Relaxed point defects in Ga3AlO6 (P-1)

Each is one defect in a periodic cell, named by the atoms that it adds and removes. Nearby atoms may have rearranged, and its site needn't be the most stable one. Unless it was free, the lattice is the bulk crystal's, which may come from another functional.

One Ga vacancy (Al10Ga29O60, charge -3), loosely relaxed in r2SCAN:
99
Lattice="4.5004 7.4543 5.6025 7.4972 -4.6652 5.5853 9.0047 -1.3901 -5.5928" pbc="T T T"
O 7.593 -1.061 -4.226
O 12.063 -2.511 -2.09
Ga 9.184 0.695 -1.664
Ga 6.118 0.642 -1.616
O 13.463 -0.474 -1.423
O 10.602 -0.401 -1.437
O 4.563 -0.297 -1.36
O 7.632 -0.343 -1.299
Ga 12.017 3.771 -1.063
Al 7.528 -2.185 -0.991
Ga 10.504 -2.242 -1.018
Al 13.504 -2.243 -0.973
O 5.964 2.037 -0.377
O 9.037 2.057 -0.379
O 13.562 -4.054 -0.317
O 11.942 2.097 -0.228
O 8.954 -2.069 0.391
O 12.054 -2.054 0.426
O 14.963 -2.058 0.356
O 6.045 -2.005 0.369
O 10.392 4.064 0.377
O 13.608 4.102 0.362
Al 15.037 -3.893 1.029
Al 4.484 2.245 0.955
Ga 7.477 2.2 1.047
Al 10.514 2.217 0.963
Ga 13.439 2.215 0.993
Ga 12.025 -3.875 1.117
O 10.417 0.364 1.289
O 7.39 0.303 1.38
O 13.497 0.315 1.364
O 4.437 0.475 1.388
O 1.598 0.421 1.467
Ga 8.923 -0.668 1.622
Ga 15.012 -0.676 1.617
Ga 11.942 -0.609 1.571
Ga 5.794 -0.671 1.668
Ga 10.596 5.358 1.69
Ga 13.676 5.396 1.691
O 3.067 2.531 2.108
O 9.035 2.517 2.146
O 15.022 2.505 2.148
O 5.922 2.641 2.122
O 10.443 -3.579 2.196
O 13.613 -3.56 2.197
O 16.453 -3.451 2.162
O 11.894 2.565 2.209
Ga 3.043 0.706 2.8
O 5.921 -1.245 3.416
O 9.021 -1.099 3.405
O 11.919 -1.071 3.364
O 15.056 -1.092 3.408
O 17.916 -1.082 3.41
O 7.465 4.906 3.377
O 13.447 4.856 3.45
O 4.607 4.953 3.457
O 10.575 4.958 3.484
Ga 5.79 2.109 3.895
Ga 8.937 2.059 3.92
Ga 14.992 2.102 3.92
Ga 7.513 -4.036 3.972
Ga 10.521 -4.003 4
Ga 11.941 2.122 3.963
Ga 17.988 2.082 3.956
O 7.384 1.11 4.153
O 13.467 1.12 4.209
O 19.488 1.053 4.237
O 10.461 1.058 4.254
O 16.48 1.074 4.273
Ga 7.45 -0.779 4.5
Al 10.486 -0.769 4.531
Ga 13.482 -0.774 4.48
Al 16.499 -0.772 4.587
Al 6.072 5.256 4.648
Ga 8.955 5.259 4.615
O 10.545 -2.559 5.144
O 7.462 -2.655 5.244
O 5.976 3.4 5.215
O 9.019 3.343 5.252
O 12.039 3.441 5.278
O 14.954 3.371 5.301
O 7.487 5.315 5.846
O 9.013 -0.565 5.888
O 11.958 -0.615 5.891
O 15.032 -0.599 5.892
Ga 9.008 -2.41 6.614
Al 13.502 3.56 6.64
Al 7.472 3.651 6.586
Ga 10.504 3.576 6.657
O 13.508 1.723 6.906
O 7.483 1.762 6.879
O 10.539 1.674 6.982
O 16.559 1.697 6.995
Ga 15.023 0.716 7.218
Ga 8.979 0.75 7.229
Ga 12.047 0.654 7.262
O 8.943 3.867 7.76
O 12.067 3.88 7.796
O 13.527 2.436 9.886

One Ga vacancy (Al10Ga29O60, charge -2, atomic moments summing to 0.9 μB), loosely relaxed in r2SCAN:
99
Lattice="4.5004 7.4543 5.6025 7.4972 -4.6652 5.5853 9.0047 -1.3901 -5.5928" pbc="T T T"
O 7.595 -1.068 -4.231
O 12.067 -2.504 -2.094
Ga 9.165 0.706 -1.661
Ga 6.113 0.645 -1.616
O 13.469 -0.458 -1.411
O 10.605 -0.384 -1.446
O 4.559 -0.295 -1.351
O 7.629 -0.34 -1.3
Ga 12.003 3.783 -1.076
Al 7.536 -2.181 -0.987
Ga 10.507 -2.244 -1.005
Al 13.516 -2.241 -0.961
O 5.965 2.041 -0.378
O 9.033 2.059 -0.376
O 13.556 -4.054 -0.321
O 11.942 2.083 -0.238
O 8.963 -2.069 0.389
O 12.054 -2.058 0.413
O 14.968 -2.062 0.361
O 6.043 -2.003 0.365
O 10.412 4.048 0.369
O 13.589 4.086 0.359
Al 4.492 2.244 0.941
Al 15.033 -3.897 1.025
Ga 7.473 2.197 1.047
Al 10.493 2.207 0.97
Ga 13.456 2.204 1.009
Ga 12.026 -3.885 1.117
O 10.42 0.356 1.274
O 7.393 0.304 1.38
O 13.498 0.312 1.36
O 4.435 0.466 1.387
O 1.605 0.394 1.471
Ga 8.925 -0.669 1.625
Ga 15.011 -0.682 1.621
Ga 11.946 -0.618 1.572
Ga 5.805 -0.671 1.671
Ga 10.599 5.353 1.679
Ga 13.66 5.38 1.693
O 3.062 2.503 2.109
O 9.03 2.523 2.149
O 5.916 2.642 2.125
O 10.446 -3.581 2.197
O 13.612 -3.567 2.195
O 16.461 -3.473 2.155
O 15.029 2.515 2.157
O 11.898 2.566 2.188
Ga 3.064 0.703 2.809
O 5.92 -1.237 3.419
O 9.022 -1.094 3.407
O 11.916 -1.07 3.364
O 15.055 -1.096 3.41
O 17.911 -1.092 3.404
O 4.591 4.949 3.445
O 7.461 4.916 3.407
O 10.591 4.95 3.475
O 13.459 4.865 3.455
Ga 5.806 2.117 3.899
Ga 8.933 2.069 3.925
Ga 14.991 2.092 3.928
Ga 7.508 -4.026 3.966
Ga 10.518 -3.997 3.998
Ga 11.942 2.125 3.955
Ga 17.986 2.078 3.956
O 7.389 1.115 4.161
O 10.459 1.072 4.25
O 13.462 1.12 4.207
O 19.488 1.057 4.234
O 16.481 1.07 4.275
Ga 7.453 -0.776 4.501
Al 10.485 -0.759 4.529
Ga 13.48 -0.773 4.48
Al 16.496 -0.773 4.584
Al 6.033 5.266 4.627
Ga 8.992 5.267 4.591
O 7.461 -2.654 5.243
O 10.538 -2.557 5.156
O 5.994 3.42 5.218
O 8.995 3.374 5.253
O 12.041 3.444 5.272
O 14.964 3.368 5.302
O 7.475 5.318 5.848
O 9.018 -0.565 5.89
O 11.949 -0.616 5.896
O 15.031 -0.601 5.9
Ga 9.001 -2.412 6.596
Al 7.474 3.627 6.606
Al 13.504 3.559 6.64
Ga 10.507 3.584 6.662
O 13.514 1.722 6.914
O 7.481 1.757 6.884
O 10.532 1.686 6.974
O 16.559 1.685 7.003
Ga 12.039 0.669 7.249
Ga 15.023 0.712 7.229
Ga 8.979 0.753 7.228
O 8.94 3.877 7.761
O 12.069 3.886 7.792
O 13.52 2.444 9.904

One Al vacancy (Al9Ga30O60, charge -3), loosely relaxed in r2SCAN:
99
Lattice="4.5004 7.4543 5.6025 7.4972 -4.6652 5.5853 9.0047 -1.3901 -5.5928" pbc="T T T"
O 7.443 -0.993 -4.258
O 10.464 -1.086 -4.225
O 8.939 -2.49 -2.162
O 12.068 -2.455 -2.172
Ga 6.006 0.649 -1.677
Ga 8.992 0.715 -1.684
Ga 12.043 0.773 -1.704
O 4.482 -0.331 -1.448
O 10.513 -0.263 -1.425
O 7.516 -0.341 -1.343
Ga 10.503 -2.154 -1.076
Al 7.509 -2.187 -0.99
Al 13.504 -2.087 -1.041
Ga 12.092 3.831 -1.022
O 13.534 -3.977 -0.373
O 5.951 1.998 -0.387
O 9.016 2.037 -0.379
O 11.901 1.963 -0.286
O 6.095 -2.011 0.339
O 8.974 -2.04 0.344
O 12.058 -1.968 0.312
O 14.949 -1.992 0.334
O 10.412 4.001 0.393
O 13.284 4.039 0.479
Ga 12.005 -3.849 1.03
Al 14.971 -3.832 0.97
Al 4.472 2.191 0.958
Ga 7.506 2.187 1.046
Al 10.515 2.156 1.001
Ga 13.564 2.25 1.044
O 7.483 0.29 1.346
O 10.476 0.305 1.287
O 4.474 0.37 1.265
O 13.516 0.333 1.456
Ga 2.986 -0.697 1.603
Ga 5.943 -0.669 1.622
Ga 8.992 -0.707 1.649
Ga 11.997 -0.646 1.636
Ga 15.051 -0.64 1.631
Ga 13.435 5.398 1.647
Ga 10.5 5.339 1.683
O 10.455 -3.472 2.122
O 16.412 -3.498 2.122
O 9.087 2.411 2.125
O 3.009 2.471 2.087
O 5.922 2.541 2.085
O 7.581 -3.5 2.158
O 13.552 -3.475 2.153
O 11.927 2.458 2.189
O 15.099 2.597 2.249
O 7.727 4.502 3.299
O 5.914 -1.099 3.403
O 9.033 -1.098 3.438
O 11.924 -1.096 3.41
O 15.075 -1.113 3.42
O 4.33 4.478 3.364
O 17.949 -1.144 3.458
O 10.59 4.915 3.467
Ga 7.559 -4.006 3.94
Ga 10.457 -3.974 3.908
Ga 8.975 2.132 3.926
Ga 5.964 2.384 3.923
Ga 11.969 2.075 3.964
Ga 15.03 2.062 3.977
Ga 18.023 2.081 3.978
O 4.533 1.145 4.224
O 7.431 1.176 4.152
O 16.529 1.05 4.312
O 10.469 1.062 4.284
O 13.5 1.098 4.265
Ga 13.5 -0.798 4.523
Ga 7.462 -0.707 4.515
Al 10.493 -0.764 4.584
Al 16.518 -0.795 4.603
Ga 8.913 5.221 4.563
O 7.422 -2.612 5.228
O 10.533 -2.59 5.185
O 9.047 3.348 5.321
O 12.082 3.425 5.252
O 14.971 3.418 5.264
O 6.065 3.295 5.466
O 9.02 -0.585 5.924
O 11.96 -0.649 5.917
O 15.035 -0.624 5.905
O 7.727 5.374 6.082
Ga 8.963 -2.479 6.583
Al 7.501 3.62 6.608
Al 13.505 3.562 6.609
Ga 10.525 3.57 6.668
O 7.559 1.747 6.986
O 10.589 1.673 7.017
O 13.519 1.702 6.995
O 16.502 1.717 6.975
Ga 12.061 0.596 7.349
Ga 9.048 0.723 7.282
Ga 15.014 0.657 7.31
O 8.991 3.873 7.802
O 10.528 2.462 9.814
O 13.523 2.487 9.841

One Al vacancy (Al9Ga30O60, charge -2, atomic moments summing to 0.9 μB), loosely relaxed in r2SCAN:
99
Lattice="4.5004 7.4543 5.6025 7.4972 -4.6652 5.5853 9.0047 -1.3901 -5.5928" pbc="T T T"
O 7.457 -1 -4.26
O 8.944 -2.499 -2.168
O 12.064 -2.474 -2.171
Ga 6.012 0.657 -1.671
Ga 8.985 0.725 -1.672
Ga 12.031 0.72 -1.674
O 4.482 -0.316 -1.435
O 10.496 -0.282 -1.436
O 7.517 -0.338 -1.336
Ga 10.501 -2.167 -1.069
Al 7.511 -2.183 -0.996
Al 13.506 -2.12 -1.032
Ga 12.054 3.849 -1.003
O 13.536 -3.986 -0.367
O 5.952 1.997 -0.37
O 9.018 2.04 -0.362
O 11.899 1.965 -0.307
O 6.094 -2.004 0.338
O 8.973 -2.037 0.34
O 12.049 -1.971 0.314
O 14.955 -2.007 0.335
O 10.407 4.01 0.391
O 13.279 4.039 0.461
Ga 12.006 -3.846 1.032
Al 14.976 -3.84 0.98
Al 4.489 2.194 0.975
Al 10.516 2.17 1.002
Ga 13.565 2.241 1.023
Ga 7.507 2.192 1.051
O 1.483 0.291 1.312
O 10.473 0.321 1.297
O 4.482 0.375 1.291
O 7.493 0.297 1.368
O 13.513 0.324 1.443
Ga 3.007 -0.714 1.609
Ga 5.955 -0.67 1.63
Ga 15.042 -0.656 1.636
Ga 11.991 -0.648 1.64
Ga 13.445 5.393 1.645
Ga 8.999 -0.713 1.653
Ga 10.507 5.345 1.684
O 10.449 -3.479 2.129
O 16.424 -3.503 2.13
O 3.027 2.5 2.124
O 5.931 2.544 2.115
O 9.082 2.458 2.147
O 7.573 -3.501 2.156
O 13.554 -3.477 2.156
O 11.933 2.471 2.178
O 15.088 2.602 2.229
O 4.322 4.554 3.347
O 7.713 4.576 3.296
O 5.921 -1.121 3.407
O 9.045 -1.118 3.441
O 11.926 -1.118 3.411
O 15.071 -1.125 3.422
O 17.939 -1.142 3.457
O 10.59 4.918 3.465
Ga 7.535 -3.98 3.932
Ga 10.477 -3.948 3.913
Ga 8.999 2.098 3.94
Ga 5.977 2.29 3.938
Ga 11.979 2.088 3.952
Ga 15.026 2.068 3.961
Ga 18.007 2.086 3.971
O 4.528 1.105 4.233
O 7.458 1.138 4.161
O 10.494 1.048 4.279
O 16.517 1.049 4.304
O 13.499 1.096 4.263
Ga 13.5 -0.806 4.518
Ga 7.472 -0.739 4.523
Al 10.5 -0.775 4.587
Al 16.51 -0.793 4.602
Ga 8.939 5.237 4.574
O 7.432 -2.626 5.236
O 10.538 -2.599 5.21
O 9.036 3.352 5.3
O 12.079 3.428 5.253
O 14.966 3.411 5.267
O 6.057 3.299 5.429
O 11.964 -0.652 5.921
O 9.033 -0.589 5.932
O 15.03 -0.617 5.907
O 7.724 5.373 6.06
Ga 8.97 -2.466 6.6
Al 7.489 3.613 6.594
Al 13.501 3.578 6.604
Ga 10.509 3.581 6.658
O 7.542 1.743 6.967
O 10.565 1.688 6.997
O 13.51 1.724 7.009
O 16.51 1.725 6.972
Ga 12.042 0.632 7.296
Ga 9.031 0.728 7.283
Ga 15.015 0.684 7.269
O 8.976 3.879 7.793
O 10.522 2.472 9.803
O 13.518 2.495 9.846

One interstitial O atom (Al10Ga30O61, charge -2), loosely relaxed in r2SCAN:
101
Lattice="4.5004 7.4543 5.6025 7.4972 -4.6652 5.5853 9.0047 -1.3901 -5.5928" pbc="T T T"
O 7.482 -1.044 -4.274
O 10.479 -1.064 -4.098
O 12.076 -2.565 -2.099
Ga 12.082 0.643 -1.725
Ga 9.062 0.689 -1.72
Ga 6.137 0.74 -1.646
O 7.587 -0.371 -1.364
O 10.551 -0.346 -1.45
O 4.674 -0.218 -1.228
Ga 12.003 3.876 -1.086
Al 7.536 -2.204 -0.987
Ga 10.503 -2.207 -1.006
Al 13.528 -2.153 -0.995
O 9.165 2.036 -0.494
O 13.543 -4.03 -0.352
O 12.023 1.999 -0.419
O 5.948 2.053 -0.377
O 12.065 -2.063 0.35
O 14.943 -2.028 0.338
O 10.502 3.992 0.325
O 8.978 -2.059 0.365
O 6.089 -1.994 0.356
O 13.509 4.067 0.385
Al 4.378 2.14 0.878
Al 10.583 2.091 0.85
Al 14.984 -3.858 0.971
Ga 12.004 -3.947 1.076
O 10.576 0.24 1.142
Ga 13.54 2.186 1.051
O 4.4 0.316 1.321
O 7.463 0.354 1.323
Ga 7.468 2.314 1.274
O 13.53 0.298 1.373
Ga 12.029 -0.723 1.633
Ga 15.044 -0.69 1.628
Ga 5.946 -0.614 1.633
Ga 9.013 -0.609 1.598
Ga 2.962 -0.71 1.739
Ga 10.531 5.307 1.65
Ga 13.466 5.397 1.689
O 9.263 2.179 1.999
O 5.677 2.405 2.047
O 16.426 -3.509 2.098
O 11.966 2.486 2.108
O 2.99 2.559 2.113
O 10.443 -3.619 2.18
O 13.573 -3.534 2.151
O 15.074 2.515 2.21
O 7.565 3.498 2.971
O 5.925 -1.148 3.395
O 9.037 -1.098 3.37
O 11.921 -1.101 3.404
O 15.065 -1.134 3.403
O 17.957 -1.092 3.367
O 13.452 4.875 3.446
O 10.574 4.884 3.451
O 4.611 4.967 3.457
O 7.43 5.762 3.634
Ga 6.062 2.298 3.833
Ga 8.925 2.259 3.803
Ga 10.486 -4.233 3.927
Ga 7.445 -3.913 3.922
Ga 11.926 2.082 3.907
Ga 17.953 2.098 3.945
Ga 14.994 2.032 3.977
O 7.474 1.133 4.188
O 13.454 1.08 4.194
O 19.468 1.107 4.205
O 16.5 1.024 4.276
O 4.582 1.082 4.261
O 10.42 1.111 4.263
Al 10.467 -0.763 4.531
Ga 13.497 -0.802 4.54
Ga 7.485 -0.724 4.487
Al 16.515 -0.835 4.568
Ga 9.043 5.339 4.605
Al 5.965 5.398 4.709
O 10.485 -2.664 5.161
O 7.406 -2.591 5.223
O 12.056 3.416 5.237
O 14.963 3.368 5.281
O 6.033 3.521 5.273
O 8.982 3.473 5.289
O 9.018 -0.6 5.875
O 11.893 -0.645 5.891
O 15.069 -0.644 5.901
O 7.429 5.426 6.063
Ga 8.974 -2.482 6.558
Al 13.519 3.507 6.614
Al 7.499 3.61 6.611
Ga 10.506 3.58 6.632
O 13.547 1.639 6.912
O 7.505 1.764 6.887
O 16.494 1.605 7.008
O 10.536 1.695 6.982
Ga 9 0.73 7.182
Ga 12.035 0.652 7.226
Ga 15.003 0.513 7.452
O 12.076 3.878 7.743
O 8.948 3.928 7.763
O 13.339 2.582 10.125

One interstitial O atom (Al10Ga30O61, charge -1, atomic moments summing to 0.9 μB), loosely relaxed in r2SCAN:
101
Lattice="4.5004 7.4543 5.6025 7.4972 -4.6652 5.5853 9.0047 -1.3901 -5.5928" pbc="T T T"
O 7.48 -1.043 -4.271
O 10.496 -1.057 -4.136
O 12.069 -2.55 -2.129
Ga 9.005 0.692 -1.713
Ga 12.025 0.658 -1.694
Ga 6.06 0.681 -1.646
O 10.506 -0.329 -1.459
O 7.546 -0.364 -1.36
O 4.567 -0.281 -1.292
O 13.52 -0.339 -1.336
Ga 11.976 3.88 -1.07
Al 7.533 -2.191 -0.976
Ga 10.5 -2.199 -1.026
Al 13.512 -2.186 -0.999
O 9.069 2.036 -0.451
O 13.544 -4.019 -0.353
O 5.946 2.019 -0.355
O 11.986 2.006 -0.389
O 6.051 -2.021 0.339
O 12.061 -2.05 0.339
O 14.949 -2.027 0.336
O 8.976 -2.05 0.37
O 10.448 3.967 0.364
O 13.502 4.061 0.389
Al 10.552 2.092 0.896
Al 14.984 -3.862 0.979
Al 4.462 2.191 0.962
Ga 12.006 -3.908 1.069
O 10.579 0.238 1.134
Ga 7.49 2.189 1.055
Ga 13.514 2.189 1.066
O 7.434 0.273 1.287
O 13.527 0.299 1.35
O 4.452 0.367 1.353
Ga 5.935 -0.688 1.632
Ga 12.031 -0.721 1.64
Ga 15.038 -0.694 1.631
Ga 9.014 -0.609 1.618
Ga 2.991 -0.692 1.696
Ga 10.524 5.307 1.672
Ga 13.474 5.413 1.691
O 9.151 2.001 2.031
O 16.431 -3.501 2.107
O 5.885 2.549 2.121
O 11.927 2.483 2.126
O 3.044 2.569 2.144
O 10.439 -3.59 2.178
O 13.567 -3.516 2.166
O 15.06 2.514 2.186
O 8.257 3.768 2.825
O 5.924 -1.145 3.408
O 9.048 -1.081 3.398
O 11.92 -1.11 3.414
O 15.05 -1.143 3.401
O 17.931 -1.112 3.394
O 13.453 4.888 3.445
O 10.626 4.911 3.462
O 4.56 4.974 3.465
O 7.315 5.52 3.553
Ga 7.452 -3.932 3.934
Ga 11.947 2.103 3.93
Ga 5.971 2.156 3.912
Ga 8.96 2.187 3.876
Ga 10.473 -4.081 3.955
Ga 14.993 2.053 3.961
Ga 17.954 2.101 3.954
O 7.466 1.136 4.196
O 13.462 1.085 4.17
O 19.464 1.105 4.231
O 16.491 1.033 4.276
O 10.453 1.103 4.295
Ga 13.488 -0.797 4.524
Ga 7.483 -0.749 4.505
Ga 8.997 5.246 4.5
Al 10.482 -0.758 4.564
Al 16.491 -0.815 4.56
Al 5.931 5.374 4.701
O 7.426 -2.604 5.234
O 10.519 -2.623 5.199
O 12.056 3.429 5.247
O 6.043 3.494 5.221
O 8.965 3.433 5.317
O 14.967 3.386 5.271
O 9.026 -0.595 5.902
O 11.936 -0.641 5.925
O 15.028 -0.647 5.867
O 7.419 5.42 6.037
Ga 8.995 -2.467 6.592
Al 13.508 3.543 6.61
Al 7.499 3.609 6.615
Ga 10.501 3.588 6.649
O 13.529 1.685 6.867
O 7.498 1.76 6.901
O 10.526 1.704 7.001
O 16.525 1.661 6.979
Ga 8.995 0.738 7.211
Ga 12.039 0.686 7.245
Ga 15.027 0.61 7.296
O 8.939 3.938 7.777
O 12.069 3.899 7.759
O 13.393 2.566 10.065

One interstitial Ga atom (Al10Ga31O60, charge +3), loosely relaxed in r2SCAN:
101
Lattice="4.5004 7.4543 5.6025 7.4972 -4.6652 5.5853 9.0047 -1.3901 -5.5928" pbc="T T T"
O 7.532 -1.059 -4.302
O 8.962 -2.495 -2.191
O 12.072 -2.455 -1.982
Ga 12.019 0.645 -1.657
Ga 5.947 0.656 -1.623
Ga 8.948 0.727 -1.621
O 10.468 -0.269 -1.355
O 4.357 -0.249 -1.366
O 7.472 -0.324 -1.292
O 13.527 -0.335 -1.262
Ga 11.992 3.858 -1.059
Al 7.515 -2.149 -1.033
Ga 10.456 -2.137 -0.981
Al 13.552 -2.154 -0.935
O 13.554 -4.022 -0.358
O 5.924 2.02 -0.313
O 11.981 1.997 -0.342
O 9.027 2.053 -0.319
Ga 3.005 0.005 0.006
O 5.998 -1.991 0.325
O 8.946 -2.026 0.347
O 10.48 4.017 0.327
O 13.586 4.056 0.321
O 14.969 -2.072 0.367
O 12.053 -1.986 0.4
Ga 12.049 -3.907 0.975
Al 14.989 -3.899 1.024
Al 10.501 2.211 0.991
Ga 13.484 2.214 0.993
Al 4.529 2.223 1.089
Ga 7.516 2.214 1.066
O 4.405 0.357 1.295
O 1.646 0.251 1.372
O 7.486 0.32 1.445
O 10.488 0.381 1.375
O 13.544 0.346 1.462
Ga 8.998 -0.668 1.622
Ga 5.914 -0.632 1.636
Ga 11.998 -0.616 1.645
Ga 10.556 5.343 1.628
Ga 13.556 5.418 1.631
Ga 14.992 -0.779 1.694
O 10.432 -3.588 1.965
O 11.963 2.587 2.125
O 13.544 -3.551 2.182
O 16.416 -3.518 2.176
O 5.955 2.545 2.186
O 3.063 2.593 2.188
O 9.076 2.586 2.162
O 15.187 2.669 2.165
O 9.196 -1.274 3.433
O 11.807 -1.27 3.432
O 17.928 -1.179 3.432
O 5.929 -1.13 3.418
O 4.552 4.93 3.418
O 7.438 4.875 3.415
O 10.59 4.922 3.417
Ga 10.524 -2.798 3.491
O 15.042 -1.182 3.467
Ga 7.579 -4.026 3.948
Ga 6.008 2.04 3.937
Ga 9.016 2.099 3.904
Ga 12.01 2.182 3.898
Ga 15.002 2.014 3.956
Ga 18.002 2.076 3.969
O 13.455 1.055 4.132
O 7.542 1.043 4.211
O 16.514 1.023 4.221
O 10.534 1.125 4.251
Ga 9.032 5.259 4.431
Ga 7.482 -0.847 4.548
Al 5.977 5.249 4.516
Ga 13.519 -0.812 4.597
Al 16.503 -0.806 4.603
Al 10.507 -0.57 4.752
O 6.059 3.408 5.237
O 14.95 3.392 5.19
O 12.034 3.477 5.224
O 7.498 -2.669 5.26
O 10.532 -2.676 5.315
O 8.947 3.396 5.254
O 9.051 -0.6 5.929
O 15.026 -0.59 5.934
O 7.46 5.477 5.876
O 11.941 -0.611 5.952
Al 7.497 3.359 6.432
Al 13.452 3.558 6.523
Ga 10.516 3.643 6.639
Ga 8.969 -2.462 6.754
O 7.464 1.667 6.934
O 13.479 1.74 6.852
O 16.535 1.678 6.952
O 10.455 1.752 6.975
Ga 11.993 0.758 7.248
Ga 14.986 0.759 7.25
Ga 8.983 0.694 7.282
Ga 7.434 5.578 7.701
O 12.07 3.921 7.767
O 8.794 4.063 7.752
O 10.51 2.478 9.743
O 13.605 2.462 9.888

One interstitial Ga atom (Al10Ga31O60, charge +1), loosely relaxed in r2SCAN:
101
Lattice="4.5004 7.4543 5.6025 7.4972 -4.6652 5.5853 9.0047 -1.3901 -5.5928" pbc="T T T"
O 10.531 -1.094 -4.178
O 7.495 -1.006 -4.177
O 12.065 -2.584 -2.108
Ga 12.041 0.704 -1.64
Ga 9.031 0.762 -1.639
Ga 6.039 0.319 -1.546
O 4.419 -0.399 -1.358
O 10.521 -0.284 -1.362
O 7.645 -0.412 -1.279
O 13.53 -0.329 -1.312
Ga 10.511 -2.154 -1.006
Al 13.51 -2.171 -0.972
Ga 12.007 3.9 -0.999
Al 7.566 -2.205 -0.931
O 5.947 1.762 -0.329
O 11.959 2.023 -0.32
O 9.013 2.093 -0.345
O 13.547 -3.998 -0.25
O 10.45 4.059 0.333
O 8.996 -2.055 0.411
O 6.059 -1.976 0.372
O 12.065 -1.977 0.361
O 14.948 -2.031 0.368
O 13.536 4.102 0.375
Al 15.024 -3.846 1.035
Al 4.471 2.168 1.001
Al 10.446 2.244 0.979
Ga 12.012 -3.821 1.107
Ga 7.504 2.218 1.05
Ga 13.494 2.247 1.076
O 10.417 0.426 1.293
O 4.462 0.343 1.377
O 7.496 0.328 1.423
O 13.49 0.354 1.428
Ga 15.063 -0.594 1.547
Ga 11.909 -0.565 1.571
Ga 3.012 -0.743 1.7
Ga 8.996 -0.691 1.688
Ga 5.972 -0.649 1.697
Ga 10.565 5.318 1.684
Ga 13.499 5.413 1.72
O 5.92 2.581 2.111
O 15.104 2.639 2.099
O 11.87 2.673 2.089
O 10.401 -3.726 2.164
O 16.464 -3.559 2.16
O 3.062 2.555 2.187
O 9.047 2.585 2.197
O 13.566 -3.377 2.392
O 11.607 -1.379 3.191
O 15.35 -1.279 3.223
O 17.996 -1.108 3.441
O 5.911 -1.178 3.45
O 8.989 -1.134 3.463
O 4.573 4.913 3.521
O 7.424 4.876 3.48
O 10.603 4.945 3.496
O 13.475 4.857 3.476
Ga 13.485 -1.704 3.702
Ga 5.973 2.159 3.907
Ga 11.873 2.316 3.866
Ga 15.106 2.311 3.871
Ga 7.521 -3.985 3.979
Ga 10.47 -3.955 3.973
O 13.488 1.509 4.006
Ga 8.993 2.04 3.952
Ga 17.996 2.147 3.986
O 7.45 1.103 4.209
O 10.541 1.059 4.224
O 16.479 1.116 4.246
O 19.49 1.127 4.258
Ga 7.458 -0.793 4.56
Al 10.461 -0.795 4.569
Al 16.529 -0.738 4.551
Ga 8.996 5.197 4.592
Al 6.014 5.281 4.661
Ga 13.493 0.038 5.121
O 7.455 -2.658 5.282
O 10.526 -2.624 5.258
O 8.992 3.387 5.276
O 15.004 3.446 5.325
O 6.027 3.451 5.251
O 12.018 3.473 5.307
O 9.01 -0.595 5.93
O 11.823 -0.622 6.014
O 15.173 -0.523 6.011
O 7.485 5.41 5.963
Al 13.497 3.541 6.593
Al 7.522 3.612 6.591
Ga 9.011 -2.471 6.662
O 13.479 1.53 6.721
Ga 10.507 3.607 6.713
O 7.537 1.809 6.877
O 10.484 1.719 7.004
O 16.602 1.751 7.061
Ga 8.968 0.719 7.262
Ga 11.918 0.667 7.37
Ga 15.09 0.786 7.37
O 12.102 3.835 7.788
O 8.946 3.98 7.786
O 13.504 2.427 9.88

One interstitial Ga atom (Al10Ga31O60, charge +2, atomic moments summing to 0.8 μB), loosely relaxed in r2SCAN:
101
Lattice="4.5004 7.4543 5.6025 7.4972 -4.6652 5.5853 9.0047 -1.3901 -5.5928" pbc="T T T"
O 7.506 -0.996 -4.171
O 12.073 -2.583 -2.108
Ga 12.044 0.713 -1.653
Ga 9.043 0.747 -1.635
Ga 6.042 0.275 -1.527
O 10.533 -0.291 -1.367
O 4.414 -0.41 -1.348
O 7.658 -0.426 -1.274
O 13.529 -0.329 -1.325
Ga 10.514 -2.169 -1.016
Al 13.515 -2.169 -0.973
Ga 11.983 3.901 -1.002
Al 7.575 -2.226 -0.936
O 5.949 1.801 -0.369
O 8.986 2.105 -0.363
O 11.938 2.028 -0.328
O 13.548 -3.995 -0.242
O 10.436 4.061 0.339
O 9.001 -2.063 0.404
O 6.069 -1.987 0.372
O 12.059 -1.984 0.367
O 14.949 -2.025 0.376
O 13.529 4.104 0.373
Al 15.033 -3.842 1.033
Al 4.47 2.16 0.999
Al 10.439 2.251 0.979
Ga 12.01 -3.835 1.089
Ga 7.508 2.203 1.056
Ga 13.488 2.257 1.062
O 10.392 0.431 1.284
O 1.528 0.313 1.412
O 4.47 0.341 1.36
O 7.48 0.319 1.406
O 13.478 0.368 1.383
Ga 15.047 -0.562 1.51
Ga 11.9 -0.532 1.519
Ga 3.011 -0.735 1.701
Ga 5.965 -0.67 1.705
Ga 8.98 -0.697 1.674
Ga 10.578 5.325 1.689
Ga 13.506 5.413 1.717
O 5.922 2.577 2.099
O 15.089 2.624 2.11
O 11.872 2.659 2.095
O 10.421 -3.683 2.173
O 16.457 -3.505 2.173
O 3.069 2.574 2.173
O 9.037 2.591 2.192
O 13.568 -3.389 2.407
O 11.743 -1.226 3.234
O 15.2 -1.133 3.273
O 9.024 -1.139 3.449
O 17.954 -1.106 3.436
O 5.922 -1.185 3.459
O 13.482 4.843 3.468
O 4.561 4.894 3.533
O 7.424 4.858 3.497
O 10.603 4.952 3.499
Ga 13.483 -1.797 3.634
Ga 5.975 2.16 3.902
Ga 11.887 2.277 3.866
Ga 15.085 2.267 3.872
Ga 7.516 -3.986 3.981
Ga 10.464 -3.969 3.982
O 13.482 1.377 3.982
Ga 8.991 2.049 3.952
Ga 17.993 2.155 3.988
O 7.451 1.1 4.203
O 10.53 1.065 4.236
O 16.482 1.12 4.267
O 19.485 1.124 4.257
Ga 7.478 -0.795 4.548
Al 10.468 -0.775 4.569
Al 16.519 -0.724 4.56
Ga 8.998 5.187 4.609
Al 6.008 5.274 4.671
O 10.553 -2.607 5.236
Ga 13.501 0.058 5.23
O 7.465 -2.652 5.286
O 6.026 3.446 5.255
O 8.993 3.382 5.285
O 12.04 3.447 5.297
O 14.99 3.418 5.319
O 9.027 -0.592 5.922
O 11.872 -0.612 5.995
O 15.141 -0.526 6.005
O 7.476 5.409 5.974
Al 7.521 3.616 6.603
Al 13.506 3.552 6.602
Ga 9.008 -2.457 6.663
O 13.492 1.524 6.741
Ga 10.511 3.599 6.711
O 7.539 1.809 6.887
O 10.489 1.709 7.005
O 16.603 1.747 7.069
Ga 8.968 0.719 7.256
Ga 11.917 0.672 7.395
Ga 15.107 0.777 7.401
O 12.106 3.831 7.787
O 8.95 3.979 7.788
O 13.499 2.417 9.868
